Relaxed structures: P21/c ZrO2(110) on P42/mnm GeO2(100)

1 cell of ZrO2(110) on 3 of GeO2(100), with [001] along [01-1]; the film is strained by +1.0% and −2.9% in the plane and +0.6% along its normal. The learned potential PET-MAD placed the film on the substrate, for up to three pairs of terminations. DFT then relaxed up to 6 Å on each side of the interface, with the rest of the substrate held and the rest of the film rigid, and the same atoms of each slab alone.

The strained slab of P21/c ZrO2(110) alone (40 O and 20 Zr atoms), relaxed in r2SCAN+rVV10:
60
Lattice="2.8753 4.3996 0 -5.7505 4.3996 0 0 0 30.24" pbc="T T F"
O -3.637 5.282 6.752
O -2.348 7.444 6.808
O -0.606 2.258 6.915
O 0.35 4.696 7.035
Zr -1.554 5.564 7.109
Zr 1.307 2.84 7.239
O -0.417 6.79 8.277
Zr -4.291 4.16 8.401
Zr -1.443 1.544 8.54
O 2.178 3.991 8.849
O -2.205 4.816 8.774
O 0.829 1.778 8.963
O -1.151 2.726 10.331
O 0.188 4.994 10.402
O -3.891 3.916 10.489
Zr 1.051 3.08 10.638
Zr -1.895 4.754 10.82
O -2.985 6.437 11.111
O 2.282 4.434 11.753
Zr -1.726 1.671 12.143
Zr -1.796 7.789 12.313
O 0.244 2.603 12.444
O -0.949 5.84 12.537
O -2.451 3.696 12.582
O -4.358 4.661 13.996
O -2.983 6.915 14.042
O -1.304 1.353 14.135
Zr -2.137 4.969 14.265
Zr 0.667 2.287 14.436
O -0.466 3.922 14.83
O -0.906 6.343 15.415
Zr -2.038 7.979 15.804
Zr 0.767 5.298 15.974
O -2.943 4.512 16.106
O 0.111 1.205 16.244
O 1.614 3.35 16.199
O -1.796 2.171 17.658
O -0.42 4.424 17.704
O -1.617 7.662 17.797
Zr 0.426 2.478 17.927
Zr -2.52 4.196 18.098
O -3.654 5.831 18.492
O 1.609 3.829 19.123
Zr 0.523 5.518 19.413
Zr -2.424 7.187 19.601
O -0.362 1.953 19.753
O -1.558 5.278 19.836
O -3.098 3.148 19.912
O -5.085 4.086 21.278
O -3.552 6.269 21.392
O 0.834 5.433 21.46
Zr -2.81 4.329 21.709
Zr 0.046 1.708 21.84
O -0.973 3.461 21.987
Zr -2.677 7.437 23.002
Zr 0.189 4.702 23.13
O -1.7 5.59 23.207
O 0.987 2.833 23.435
O -3.653 3.653 23.352
O -0.615 0.598 23.496
